Relaxed point defects in LiZr2Cu3O6 (C2/m)

Each is one defect in a periodic cell, named by the atoms that it adds and removes. Nearby atoms may have rearranged, and its site needn't be the most stable one. Unless it was free, the lattice is the bulk crystal's, which may come from another functional.

Li in place of one O atom (Cu18Li7O35Zr12, charge -1), loosely relaxed in r2SCAN:
72
Lattice="0 -9.6936 0 8.4073 -4.8468 -0.003 -3.743 0 11.4847" pbc="T T T"
Li 5.576 -9.75 0.13
Zr 5.606 -6.528 0.06
Li -0.009 -9.711 0.248
Zr 2.855 -8.169 0.248
Zr 8.293 -11.302 0.274
O 7.34 -13.023 1.004
O 1.867 -9.84 1.045
O 7.435 -9.581 1.008
O 4.793 -8.13 1.016
O 7.477 -6.509 1.005
O 4.536 -11.565 1.071
O 4.799 -4.875 1.122
O 1.776 -3.204 1.102
Li 2.857 -4.84 1.424
Cu 1.666 -6.796 2.637
Cu 3.902 -7.617 2.769
Cu -0.852 -1.568 2.837
Cu 4.597 -11.586 2.899
Cu 1.865 -9.456 2.87
Cu -0.704 -7.908 2.865
Cu -0.296 -5.4 2.874
Cu 1.738 -3.124 2.947
Cu 4.879 -4.873 2.961
O 4.829 -7.971 4.47
O 4.693 -11.504 4.719
O 1.729 -9.666 4.703
O -0.894 -8.061 4.748
O 1.75 -6.537 4.733
O -1.021 -4.902 4.661
O -0.873 -1.665 4.658
O 4.677 -4.767 4.768
O 1.963 -3.143 4.758
Zr 3.704 -6.509 5.415
Zr 6.508 -8.109 5.636
Li 0.961 -4.857 5.647
Zr 0.927 -11.297 5.718
Zr 6.532 -11.328 5.683
Li 6.527 -4.931 5.698
Li 3.72 -9.724 5.832
Zr 0.928 -8.061 5.83
Zr 3.75 -12.959 5.95
O 2.853 -8.022 6.682
O 5.482 -6.613 6.686
O 2.88 -4.957 6.728
O -0.076 -3.14 6.739
O 5.644 -9.689 6.751
O 2.733 -11.359 6.863
O 0.131 -9.739 6.885
O -0.144 -6.622 6.906
O 5.522 -12.724 6.99
Cu 2.928 -7.966 8.504
Cu 5.543 -6.661 8.508
Cu 2.701 -4.978 8.532
Cu -0.002 -3.124 8.545
Cu 5.408 -9.775 8.582
Cu 2.807 -11.299 8.694
Cu 0.018 -9.684 8.704
Cu -0.076 -6.744 8.722
Cu -2.722 -7.768 8.826
O 2.872 -7.896 10.326
Li -1.007 -4.92 10.29
O 2.538 -4.921 10.339
O -2.709 -1.826 10.334
O -0.029 -3.255 10.371
O 2.787 -11.365 10.534
O -0.09 -9.735 10.536
O -2.932 -4.954 10.458
O -0.05 -6.573 10.569
O -2.648 -7.786 10.685
Zr 4.619 -8.131 11.431
Zr 1.84 -3.299 11.403
Zr -0.981 -1.681 11.46

Li in place of one O atom (Cu18Li7O35Zr12, charge -3), loosely relaxed in r2SCAN:
72
Lattice="0 -9.6936 0 8.4073 -4.8468 -0.003 -3.743 0 11.4847" pbc="T T T"
Zr 5.577 -6.497 0.028
Li 5.563 -9.733 0.1
Zr 8.272 -11.288 0.346
Zr 2.823 -8.173 0.321
Li -0.06 -9.687 0.354
Li 2.885 -4.602 0.899
O 7.387 -9.568 1.017
O 4.786 -8.118 1.001
O 7.422 -6.521 1.031
O 7.266 -12.943 1.091
O 4.508 -11.514 1.069
O 1.865 -9.87 1.055
O 4.819 -4.866 1.083
O 1.715 -3.095 1.073
Cu 1.841 -6.485 2.644
Cu 3.964 -7.693 2.818
Cu 4.604 -11.497 2.9
Cu 1.84 -8.918 2.853
Cu -0.289 -7.706 2.88
Cu -0.285 -5.235 2.926
Cu 4.002 -5.243 2.922
Cu -0.892 -1.701 2.854
Cu 1.84 -3.996 3.012
O 4.862 -8.012 4.524
O 1.713 -9.831 4.593
O 4.745 -11.464 4.718
O -0.984 -8.076 4.721
O -1.031 -4.94 4.726
O 4.702 -4.782 4.731
O -0.849 -1.724 4.671
O 1.972 -3.175 4.783
O 1.771 -6.38 4.915
Li 6.562 -4.938 5.425
Zr 0.953 -8.113 5.539
Zr 3.728 -6.495 5.456
Zr 6.53 -8.139 5.665
Zr 0.977 -11.328 5.751
Li 3.736 -9.76 5.849
Zr -1.849 -6.52 5.795
Li 0.988 -4.873 5.838
Zr 3.77 -3.284 5.827
O 2.837 -8.108 6.613
O 5.51 -6.628 6.695
O 0.217 -9.707 6.846
O 5.66 -9.698 6.816
O 2.999 -4.932 6.81
O -0.052 -3.177 6.799
O 2.779 -11.371 6.867
O -0.084 -6.729 6.886
O 5.47 -12.69 7.041
Cu 2.906 -8.019 8.45
Cu 5.518 -6.623 8.506
Cu 5.309 -9.77 8.627
Cu 2.856 -4.969 8.603
Cu -0.011 -3.111 8.604
Cu 2.857 -11.264 8.698
Cu 0.051 -9.639 8.668
Cu -0.022 -6.858 8.699
Cu -2.774 -7.737 8.877
Li -1.035 -4.999 10.06
O 2.88 -7.855 10.283
O -2.762 -1.788 10.319
O 2.626 -4.874 10.394
O -0.075 -3.323 10.425
O 2.805 -11.354 10.537
O -0.139 -9.69 10.504
O -0.067 -6.582 10.541
O -2.926 -4.943 10.504
O -2.672 -7.757 10.744
Zr 4.626 -8.097 11.464
Zr 1.83 -3.283 11.472
Zr -1.033 -1.652 11.472

Li in place of one O atom (Cu18Li7O35Zr12, charge +2, atomic moments summing to 0.6 μB), loosely relaxed in r2SCAN:
72
Lattice="0 -9.6936 0 8.4073 -4.8468 -0.003 -3.743 0 11.4847" pbc="T T T"
Zr 8.269 -11.346 0.101
Li 5.579 -9.77 0.068
Zr 5.587 -6.504 0.179
Zr 2.753 -1.714 0.191
Li 0.002 -0.052 0.171
O 7.358 -12.981 0.991
O 1.957 -9.674 1.008
O 4.499 -8.065 1.046
O 7.468 -6.581 1.027
O 4.626 -11.499 1.06
O 7.577 -9.674 1.068
O 1.734 -3.255 1.121
O 4.773 -4.836 1.158
Li 2.875 -4.772 1.481
Cu 1.835 -9.583 2.834
Cu -0.869 -8.059 2.822
Cu 1.372 -6.764 2.797
Cu 4.638 -11.455 2.884
Cu 4.571 -8.029 2.866
Cu 7.467 -6.488 2.858
Cu -0.706 -4.987 2.893
Cu 1.688 -3.067 2.948
Cu 4.979 -4.858 2.995
O -0.861 -7.976 4.649
O 1.953 -6.602 4.61
O 4.716 -11.442 4.696
O 1.762 -9.683 4.652
O 4.733 -8.003 4.672
O -0.987 -4.854 4.701
O 1.943 -3.145 4.738
O -0.897 -1.697 4.677
O 4.654 -4.821 4.782
Zr 0.933 -11.287 5.71
Zr 6.538 -11.32 5.711
Li 3.755 -9.696 5.741
Zr 0.956 -8.068 5.743
Zr 3.728 -6.47 5.697
Zr 3.747 -12.924 5.847
Li 0.934 -4.808 5.777
Zr -1.867 -3.237 5.753
Li -1.88 -0.027 5.803
O 2.743 -11.351 6.816
O 0.096 -9.688 6.784
O 5.673 -9.707 6.767
O 2.757 -7.984 6.811
O -0.058 -6.577 6.807
O 5.535 -6.59 6.811
O 2.862 -4.876 6.79
O -0.042 -3.126 6.786
O 5.571 -12.8 6.87
Cu 2.776 -11.298 8.637
Cu 5.398 -9.76 8.572
Cu 0.018 -9.746 8.595
Cu 2.785 -8.076 8.637
Cu 0.03 -6.676 8.626
Cu 5.583 -6.623 8.63
Cu 2.65 -4.913 8.596
Cu 0.068 -3.071 8.595
Cu -2.708 -7.884 8.689
Li -0.986 -4.881 10.253
O -0.074 -9.889 10.414
O -2.929 -4.967 10.43
O 2.55 -4.981 10.415
O -0.054 -3.203 10.429
O 2.819 -11.38 10.478
O 2.735 -8.045 10.48
O -2.727 -7.871 10.536
O 0.009 -6.529 10.474
O -2.708 -1.757 10.457
Zr -0.85 -8.267 11.233
Zr 4.611 -8.121 11.329
Zr 1.809 -3.306 11.354

Li in place of one O atom (Cu18Li7O35Zr12, charge -2, atomic moments summing to 0.7 μB), loosely relaxed in r2SCAN:
72
Lattice="0 -9.6936 0 8.4073 -4.8468 -0.003 -3.743 0 11.4847" pbc="T T T"
Zr 2.724 -1.657 0.011
Li 5.561 -9.757 0.148
Zr 5.579 -6.506 0.061
Zr 8.267 -11.315 0.288
Li -0.045 -9.701 0.339
Zr 2.831 -8.169 0.306
Li 2.878 -4.712 0.875
O 7.432 -9.59 1.032
O 4.786 -8.139 1.012
O 7.443 -6.538 1.023
O 7.29 -12.975 1.061
O 4.526 -11.511 1.073
O 1.87 -9.855 1.084
O 4.801 -4.868 1.106
O 1.738 -3.169 1.09
Cu 1.847 -6.461 2.69
Cu 3.981 -7.656 2.814
Cu -0.87 -1.714 2.845
Cu 4.608 -11.511 2.902
Cu 1.845 -8.971 2.852
Cu -0.307 -7.669 2.855
Cu -0.295 -5.199 2.906
Cu 4.058 -5.206 2.925
Cu 1.826 -3.692 2.95
O 4.846 -8.026 4.534
O 1.699 -9.765 4.609
O 4.737 -11.484 4.718
O -0.942 -8.058 4.71
O -0.991 -4.925 4.732
O 4.676 -4.778 4.733
O -0.854 -1.713 4.663
O 1.967 -3.195 4.771
O 1.768 -6.425 4.861
Li 6.553 -4.926 5.383
Zr 3.727 -6.503 5.459
Zr 0.942 -8.106 5.649
Zr 0.973 -11.318 5.731
Zr 6.529 -8.127 5.674
Zr -1.855 -6.511 5.759
Li 0.979 -4.872 5.797
Li 3.759 -9.738 5.859
Zr 3.773 -3.289 5.872
O 2.837 -8.084 6.649
O 5.503 -6.629 6.703
O 5.655 -9.7 6.796
O 2.959 -4.944 6.797
O -0.055 -3.143 6.796
O 2.77 -11.37 6.856
O 0.22 -9.728 6.872
O -0.107 -6.724 6.913
O 5.49 -12.701 7.023
Cu 2.909 -8.024 8.482
Cu 5.535 -6.635 8.52
Cu 5.303 -9.772 8.605
Cu 2.795 -4.981 8.591
Cu 0.001 -3.062 8.604
Cu 2.832 -11.271 8.69
Cu 0.039 -9.676 8.69
Cu -0.031 -6.855 8.728
Cu -2.755 -7.768 8.857
Li -1.028 -4.966 10.023
O 2.863 -7.888 10.314
O -2.744 -1.798 10.343
O 2.582 -4.902 10.386
O -0.073 -3.299 10.425
O 2.791 -11.365 10.533
O -0.149 -9.705 10.524
O -2.925 -4.954 10.48
O -0.076 -6.563 10.572
O -2.666 -7.789 10.72
Zr 4.617 -8.115 11.427
Zr 1.825 -3.301 11.47

Li in place of one O atom (Cu18Li7O35Zr12, charge -4, atomic moments summing to 0.7 μB), loosely relaxed in r2SCAN:
72
Lattice="0 -9.6936 0 8.4073 -4.8468 -0.003 -3.743 0 11.4847" pbc="T T T"
Zr 5.556 -6.493 0.024
Li 5.567 -9.716 0.097
Li -0.05 -9.668 0.348
Zr 2.741 -8.093 0.365
Zr -0.042 -6.465 0.404
Li 2.869 -4.617 0.89
O 4.528 -11.464 1.046
O 7.392 -9.566 1.002
O 4.755 -8.094 0.996
O 7.413 -6.511 1.029
O 7.264 -12.942 1.125
O 1.871 -9.855 1.09
O 4.812 -4.853 1.082
O 1.719 -3.08 1.068
Cu 1.848 -6.486 2.592
Cu 3.967 -7.704 2.848
Cu 4.628 -11.455 2.875
Cu 1.838 -8.905 2.884
Cu -0.278 -7.704 2.905
Cu -0.284 -5.253 2.939
Cu 3.995 -5.264 2.905
Cu -0.898 -1.702 2.852
Cu 1.826 -4.026 2.999
O 4.878 -8.03 4.545
O 1.712 -9.841 4.599
O 4.755 -11.454 4.693
O -0.979 -8.095 4.737
O -1.028 -4.93 4.745
O 4.709 -4.797 4.708
O -0.845 -1.736 4.674
O 1.966 -3.178 4.768
O 1.769 -6.371 5.006
Li 6.555 -4.947 5.417
Zr 3.727 -6.503 5.457
Zr 0.964 -8.114 5.55
Zr 6.533 -8.142 5.691
Zr 0.986 -11.331 5.752
Zr -1.845 -6.526 5.79
Zr 3.774 -3.287 5.78
Li 3.765 -9.764 5.852
Li 0.986 -4.855 5.851
O 2.861 -8.135 6.621
O 5.52 -6.612 6.699
O 2.797 -11.385 6.849
O 0.225 -9.717 6.844
O 5.659 -9.711 6.821
O 3.036 -4.911 6.812
O -0.037 -3.184 6.811
O -0.105 -6.746 6.895
O 5.474 -12.718 6.988
Cu 2.924 -8.039 8.459
Cu 5.517 -6.577 8.512
Cu 5.273 -9.785 8.628
Cu 2.902 -4.93 8.607
Cu 0.006 -3.092 8.618
Cu 2.899 -11.302 8.687
Cu 0.005 -9.64 8.658
Cu -0.033 -6.864 8.704
Cu -2.851 -7.861 8.832
Li -1.05 -4.982 10.071
O 2.87 -7.855 10.289
O -2.772 -1.771 10.324
O 2.611 -4.863 10.388
O -0.073 -3.298 10.435
O 2.847 -11.379 10.52
O -0.193 -9.656 10.479
O -0.077 -6.561 10.53
O -2.923 -4.929 10.493
O -2.753 -7.872 10.672
Zr 4.625 -8.105 11.474
Zr 1.855 -3.258 11.474
Zr -1.033 -1.605 11.462

Li in place of one Zr atom (Cu18Li7O36Zr11, charge -3), loosely relaxed in r2SCAN:
72
Lattice="0 -9.6936 0 8.4073 -4.8468 -0.003 -3.743 0 11.4847" pbc="T T T"
Li 5.648 -9.722 0.005
Li 0.003 -9.638 0.006
Li 2.749 -4.871 0.01
Zr 0.007 -3.434 0.001
Zr 5.604 -6.463 0.053
O 4.613 -8.008 1.037
O 7.433 -6.56 1.043
O 4.775 -4.838 1.042
O 7.438 -12.966 1.084
O 4.605 -11.412 1.069
O 1.999 -9.703 1.078
O 7.456 -9.649 1.079
O 1.93 -6.467 1.078
O 1.813 -3.125 1.085
Cu 4.671 -8.043 2.849
Cu 4.645 -4.836 2.847
Cu 4.669 -11.366 2.873
Cu 1.858 -9.684 2.879
Cu 7.402 -9.701 2.863
Cu -0.887 -8.09 2.872
Cu 1.903 -6.455 2.864
Cu 1.861 -3.183 2.893
Cu -0.918 -1.665 2.86
O 4.706 -11.382 4.702
O 1.766 -9.696 4.707
O -0.889 -8.016 4.713
O 4.722 -8.011 4.69
O 1.892 -6.522 4.702
O -1.025 -4.846 4.703
O 4.571 -4.835 4.683
O 1.902 -3.163 4.727
O -0.889 -1.695 4.704
Zr 6.53 -11.31 5.727
Li -1.87 -9.687 5.743
Zr 0.938 -8.076 5.743
Zr 3.732 -6.463 5.703
Li 0.928 -4.853 5.728
Zr 3.737 -12.92 5.758
Zr 0.928 -11.305 5.761
Li 3.737 -9.7 5.755
Zr -1.871 -3.242 5.756
O 5.561 -12.855 6.778
O 2.767 -11.364 6.772
O 0.094 -9.688 6.8
O 5.689 -9.705 6.778
O 2.767 -8.004 6.764
O -0.05 -6.529 6.766
O 5.546 -6.534 6.773
O 2.901 -4.857 6.772
O -0.05 -3.159 6.797
Cu 5.554 -12.938 8.616
Cu 2.774 -11.309 8.611
Cu 0.017 -9.682 8.636
Cu 2.812 -8.015 8.597
Cu -0.009 -6.521 8.597
Cu 5.573 -6.505 8.618
Cu -2.727 -4.856 8.62
Cu 2.813 -4.847 8.601
Cu -0.007 -3.198 8.636
O 2.751 -11.322 10.398
O -0.108 -9.684 10.442
O -2.772 -8.13 10.405
O 2.861 -7.968 10.405
O 0.068 -6.574 10.4
O 2.669 -4.857 10.401
O -2.793 -4.801 10.403
O 0.057 -3.159 10.447
O -2.767 -1.711 10.433
Zr -0.944 -1.619 11.426
Zr 2.035 -12.832 11.48
Li 4.654 -11.32 11.476
Zr -1.109 -7.98 11.481

Li in place of one Zr atom (Cu18Li7O36Zr11, charge -2, atomic moments summing to 1.1 μB), loosely relaxed in r2SCAN:
72
Lattice="0 -9.6936 0 8.4073 -4.8468 -0.003 -3.743 0 11.4847" pbc="T T T"
Li 5.652 -9.725 0.001
Li 0.003 -9.635 0.004
Zr 2.639 -7.984 -0.001
Zr 5.6 -6.47 0.046
Li 2.748 -4.875 0.012
Zr 0.007 -3.427 0.004
O 4.609 -8.005 1.041
O 7.427 -6.568 1.043
O 4.778 -4.84 1.041
O 7.437 -12.967 1.084
O 4.607 -11.414 1.072
O 1.993 -9.701 1.082
O 7.459 -9.654 1.077
O 1.922 -6.468 1.077
O 1.812 -3.125 1.086
Cu 4.67 -8.041 2.85
Cu 4.64 -4.842 2.842
Cu 4.677 -11.366 2.873
Cu 1.849 -9.681 2.878
Cu 7.397 -9.698 2.855
Cu -0.888 -8.086 2.866
Cu 1.911 -6.454 2.859
Cu 1.859 -3.177 2.89
Cu -0.918 -1.678 2.855
O 4.706 -11.385 4.702
O 1.758 -9.69 4.703
O -0.882 -8.013 4.704
O 4.73 -8.01 4.688
O 1.892 -6.527 4.696
O -1.032 -4.844 4.695
O 4.57 -4.832 4.675
O 1.906 -3.162 4.722
O -0.89 -1.699 4.694
Zr 6.535 -11.315 5.718
Li -1.87 -9.686 5.741
Zr 3.733 -6.461 5.692
Li 0.929 -4.854 5.724
Zr 3.734 -12.926 5.764
Li 3.737 -9.701 5.759
Zr 0.936 -8.074 5.758
Zr -1.868 -3.236 5.762
Zr 0.923 -1.613 5.75
O 5.56 -12.851 6.784
O 2.76 -11.369 6.778
O 0.095 -9.692 6.803
O 5.698 -9.709 6.787
O 2.773 -8.002 6.767
O -0.055 -6.527 6.772
O 5.542 -6.536 6.778
O 2.906 -4.863 6.781
O -0.05 -3.155 6.804
Cu 5.556 -12.943 8.62
Cu 2.772 -11.31 8.616
Cu 0.011 -9.681 8.636
Cu 2.817 -8.02 8.599
Cu -0.014 -6.513 8.601
Cu 5.577 -6.504 8.62
Cu -2.718 -4.855 8.626
Cu 2.813 -4.856 8.607
Cu -0.009 -3.191 8.64
O 2.757 -11.322 10.398
O -0.114 -9.683 10.438
O -2.774 -8.124 10.404
O 2.866 -7.97 10.403
O 0.063 -6.57 10.4
O 2.672 -4.857 10.403
O -2.793 -4.8 10.402
O 0.06 -3.15 10.446
O -2.763 -1.715 10.431
Zr -0.943 -1.613 11.434
Zr 2.033 -12.833 11.478
Li 4.657 -11.316 11.477

Cu in place of one O atom (Cu19Li6O35Zr12, charge +1), loosely relaxed in r2SCAN:
72
Lattice="0 -9.6936 0 8.4073 -4.8468 -0.003 -3.743 0 11.4847" pbc="T T T"
Li 5.599 -9.662 0.069
Zr -0.002 -3.206 0.108
Li -0.006 -9.675 0.157
Zr 2.838 -8.069 0.206
Zr 5.576 -3.254 0.162
O 7.454 -12.834 1.045
O 1.934 -9.754 1.036
O 4.708 -7.984 1.04
O 7.432 -6.483 1.025
O 4.564 -11.371 1.057
O 7.554 -9.697 1.06
O 4.85 -4.909 1.105
O 1.885 -3.167 1.073
Cu 2.272 -5.139 1.507
Cu 1.813 -6.984 2.739
Cu 4.598 -11.414 2.885
Cu 1.826 -9.631 2.858
Cu -0.817 -7.993 2.876
Cu 4.557 -7.969 2.86
Cu -0.841 -4.888 2.894
Cu 4.598 -4.876 2.911
Cu 1.881 -3.06 2.917
Cu -0.915 -1.648 2.859
O 4.676 -11.446 4.701
O 1.728 -9.676 4.678
O -0.897 -8.022 4.7
O 4.696 -8.017 4.678
O 1.885 -6.654 4.657
O -1.037 -4.84 4.707
O 4.524 -4.816 4.727
O 1.924 -3.148 4.73
O -0.928 -1.701 4.677
Zr 6.511 -11.325 5.672
Zr 3.683 -6.474 5.661
Li 0.886 -4.839 5.75
Zr 0.905 -1.61 5.685
Li 3.72 -9.695 5.778
Zr 0.907 -8.082 5.824
Zr 6.499 -8.073 5.78
Li 6.518 -4.878 5.759
Zr 3.717 -12.932 5.879
O 2.714 -11.353 6.815
O 0.077 -9.731 6.826
O 5.649 -9.715 6.763
O 2.747 -8 6.811
O -0.098 -6.549 6.813
O 5.51 -6.539 6.776
O 2.841 -4.894 6.799
O -0.069 -3.138 6.775
O 5.548 -12.805 6.865
Cu 2.772 -11.331 8.637
Cu -0.012 -9.652 8.645
Cu 5.447 -9.736 8.574
Cu 2.811 -8.04 8.628
Cu -0.021 -6.634 8.63
Cu 5.598 -6.559 8.595
Cu 2.721 -4.852 8.611
Cu 0.067 -3.066 8.58
Cu -2.725 -7.87 8.695
O -2.918 -4.819 10.416
O 2.658 -4.781 10.427
O 0.084 -3.159 10.406
O -2.767 -1.751 10.424
O 2.788 -11.391 10.469
O -0.106 -9.61 10.479
O 2.892 -8.021 10.454
O -2.631 -7.845 10.543
O -0.015 -6.548 10.469
Li -0.941 -4.818 10.474
Zr -0.928 -11.286 11.345
Zr 4.57 -11.268 11.394
Zr 1.883 -6.449 11.362

Cu in place of one O atom (Cu19Li6O35Zr12, charge +3), loosely relaxed in r2SCAN:
72
Lattice="0 -9.6936 0 8.4073 -4.8468 -0.003 -3.743 0 11.4847" pbc="T T T"
Zr 0.041 -6.435 0.047
Zr 5.722 -6.392 0.04
Zr 5.711 -12.9 0.075
Li 5.58 -9.655 0.078
Li 2.887 -4.817 0.141
O 4.563 -11.339 0.925
O 4.598 -7.962 0.868
O 7.588 -9.652 1.018
O 1.938 -6.638 0.984
O 1.894 -2.978 0.993
O 7.494 -12.825 1.096
O 7.492 -6.532 1.091
O 4.809 -4.816 1.066
Cu 4.789 -7.89 2.687
Cu 4.563 -11.292 2.762
Cu 0.881 -10.104 2.83
Cu 7.352 -9.649 2.817
Cu 1.931 -6.731 2.806
Cu 1.821 -2.948 2.81
Cu -0.885 -8.184 2.897
Cu 7.286 -6.588 2.902
Cu 4.729 -4.958 2.876
Cu 3.302 -9.321 3.978
O 4.658 -8.019 4.528
O 4.676 -11.476 4.575
O 1.584 -9.811 4.566
O 1.884 -6.681 4.626
O -1.191 -4.925 4.617
O 1.831 -3.121 4.624
O -0.991 -8.116 4.713
O 4.522 -4.932 4.681
O -0.998 -1.731 4.728
Li 6.446 -4.911 5.611
Zr 3.664 -3.278 5.62
Zr 6.439 -11.378 5.712
Zr 6.444 -8.165 5.681
Zr 0.845 -8.134 5.72
Li 0.831 -4.907 5.665
Zr 3.633 -6.483 5.773
Zr 0.826 -1.711 5.822
Li 3.68 -9.801 6.692
O -0.088 -6.549 6.682
O 2.767 -4.878 6.715
O -0.127 -3.31 6.716
O 5.423 -12.862 6.763
O 2.68 -11.481 6.806
O 5.652 -9.759 6.835
O 0.058 -9.744 6.806
O 2.682 -8.09 6.789
O 5.44 -6.687 6.771
Cu 0.056 -6.312 8.481
Cu 2.652 -4.821 8.544
Cu 0.033 -3.428 8.527
Cu 5.579 -12.862 8.571
Cu 2.787 -11.553 8.632
Cu -0.171 -9.685 8.599
Cu 2.802 -7.918 8.602
Cu 5.573 -6.556 8.578
Cu -2.658 -4.867 8.673
O 0.181 -6.323 10.302
O 0.164 -3.274 10.344
O 2.936 -11.426 10.444
O -0.207 -9.659 10.435
O -2.757 -8.012 10.406
O 2.933 -7.886 10.412
O 2.716 -4.794 10.391
O -2.767 -1.59 10.409
O -2.781 -4.831 10.503
Li 4.618 -4.795 10.787
Zr -0.809 -7.817 11.101
Zr -0.827 -1.783 11.145
Zr -3.702 -3.218 11.457

Cu in place of one O atom (Cu19Li6O35Zr12, charge -1), loosely relaxed in r2SCAN:
72
Lattice="0 -9.6936 0 8.4073 -4.8468 -0.003 -3.743 0 11.4847" pbc="T T T"
Zr 8.363 -8.031 0.043
Zr 5.524 -3.268 0.136
Li 5.529 -9.66 0.169
Li -0.033 -9.615 0.173
Zr 2.823 -8.007 0.372
O 1.853 -9.744 1.035
O 7.401 -9.598 0.97
O 4.801 -8.029 1.015
O 7.46 -6.433 1.015
O 7.395 -12.834 1.053
O 4.502 -11.385 1.064
O 4.866 -4.877 1.145
O 1.829 -3.062 1.075
Cu 1.874 -5.03 1.556
Cu -0.232 -5.317 2.813
Cu 4.043 -5.281 2.82
Cu -0.765 -1.569 2.837
Cu 4.515 -11.407 2.891
Cu 1.877 -9.504 2.888
Cu -0.669 -7.932 2.882
Cu 3.974 -7.844 2.853
Cu 1.826 -6.861 2.884
Cu 1.914 -2.991 2.931
O 4.861 -8.062 4.561
O -0.959 -4.915 4.617
O 4.526 -4.811 4.632
O 4.711 -11.482 4.7
O 1.739 -9.658 4.73
O -0.81 -8.053 4.726
O 1.975 -3.158 4.747
O -0.824 -1.703 4.65
O 1.732 -6.528 4.856
Zr 3.729 -6.539 5.441
Zr 6.559 -11.338 5.628
Li 0.965 -4.854 5.643
Zr 0.97 -11.311 5.719
Zr -1.832 -3.28 5.655
Li 3.777 -9.749 5.835
Li -1.834 -0.087 5.779
Zr 0.956 -8.084 5.936
Zr 3.784 -3.322 5.89
O 5.726 -9.723 6.736
O 2.887 -8.069 6.722
O 5.552 -6.577 6.655
O 2.785 -11.385 6.82
O 2.962 -4.971 6.791
O -0.015 -3.168 6.758
O 5.588 -12.82 6.891
O 0.104 -9.776 6.893
O -0.177 -6.639 6.925
Cu 2.934 -7.933 8.532
Cu 5.599 -6.578 8.486
Cu 2.793 -11.375 8.641
Cu 5.538 -9.74 8.556
Cu 2.79 -4.898 8.596
Cu 0.02 -3.104 8.571
Cu -0.055 -9.608 8.703
Cu -2.696 -7.83 8.745
Cu -0.139 -6.657 8.74
O 2.931 -7.847 10.344
O -2.757 -1.757 10.325
O -2.94 -4.814 10.403
O 2.596 -4.769 10.402
O 0.023 -3.143 10.4
O 2.711 -11.381 10.467
O -0.122 -9.542 10.533
O -2.647 -7.766 10.615
O -0.07 -6.496 10.574
Li -0.968 -4.792 10.57
Zr -0.971 -11.215 11.327
Zr 4.484 -11.227 11.447
Zr 1.85 -6.449 11.46

Cu in place of one O atom (Cu19Li6O35Zr12, charge -3), loosely relaxed in r2SCAN:
72
Lattice="0 -9.6936 0 8.4073 -4.8468 -0.003 -3.743 0 11.4847" pbc="T T T"
Zr 5.492 -3.294 0.097
Zr 8.215 -11.271 0.226
Li 5.492 -9.718 0.156
Li -0.081 -9.64 0.403
Zr 2.771 -8.033 0.432
O 1.836 -9.825 1
O 7.385 -9.553 1.021
O 4.777 -8.081 1.008
O 7.432 -6.497 1.018
O 7.264 -12.894 1.094
O 4.457 -11.421 1.06
O 1.697 -2.975 1.105
O 4.963 -4.896 1.18
Cu 1.955 -4.917 1.518
Cu -0.255 -7.803 2.838
Cu 3.949 -5.352 2.794
Cu -0.764 -1.669 2.848
Cu 4.495 -11.396 2.895
Cu 1.859 -9.151 2.889
Cu 3.998 -7.843 2.861
Cu 1.877 -6.77 2.852
Cu -0.146 -5.25 2.862
Cu 1.805 -2.984 2.985
O 4.887 -8.063 4.552
O -0.963 -4.942 4.647
O 4.633 -4.782 4.617
O 4.744 -11.423 4.706
O 1.772 -9.88 4.698
O -0.981 -8.082 4.705
O -0.764 -1.713 4.676
O 1.962 -3.134 4.809
O 1.79 -6.322 4.899
Zr 3.761 -6.497 5.44
Zr 0.97 -8.094 5.489
Li 6.574 -4.955 5.479
Zr -1.809 -3.295 5.601
Li 3.79 -9.729 5.755
Zr -1.818 -6.512 5.758
Li 0.981 -4.841 5.796
Zr 3.806 -3.291 5.789
Zr 0.99 -11.289 5.921
O 2.845 -8.073 6.59
O 5.594 -6.573 6.616
O 5.734 -9.682 6.767
O 3.073 -4.924 6.804
O -0.024 -3.233 6.798
O 2.822 -11.414 6.905
O 0.178 -9.641 6.854
O -0.067 -6.7 6.854
O 5.514 -12.717 6.981
Cu 2.9 -7.95 8.423
Cu 5.59 -6.609 8.434
Cu 5.465 -9.744 8.578
Cu 2.831 -4.913 8.592
Cu -0.025 -3.184 8.605
Cu 2.828 -11.344 8.726
Cu -0.007 -9.523 8.672
Cu -0.069 -6.736 8.683
Cu -2.742 -7.75 8.831
O 2.893 -7.82 10.262
O -2.758 -1.818 10.259
O -3.013 -4.889 10.426
O 2.544 -4.81 10.377
O -0.065 -3.239 10.426
O -0.156 -9.567 10.506
O -0.062 -6.561 10.532
Li -1.038 -4.92 10.513
O 2.73 -11.358 10.551
O -2.684 -7.729 10.705
Zr -1.016 -11.229 11.334
Zr 4.583 -8.061 11.431
Zr 1.814 -6.47 11.479
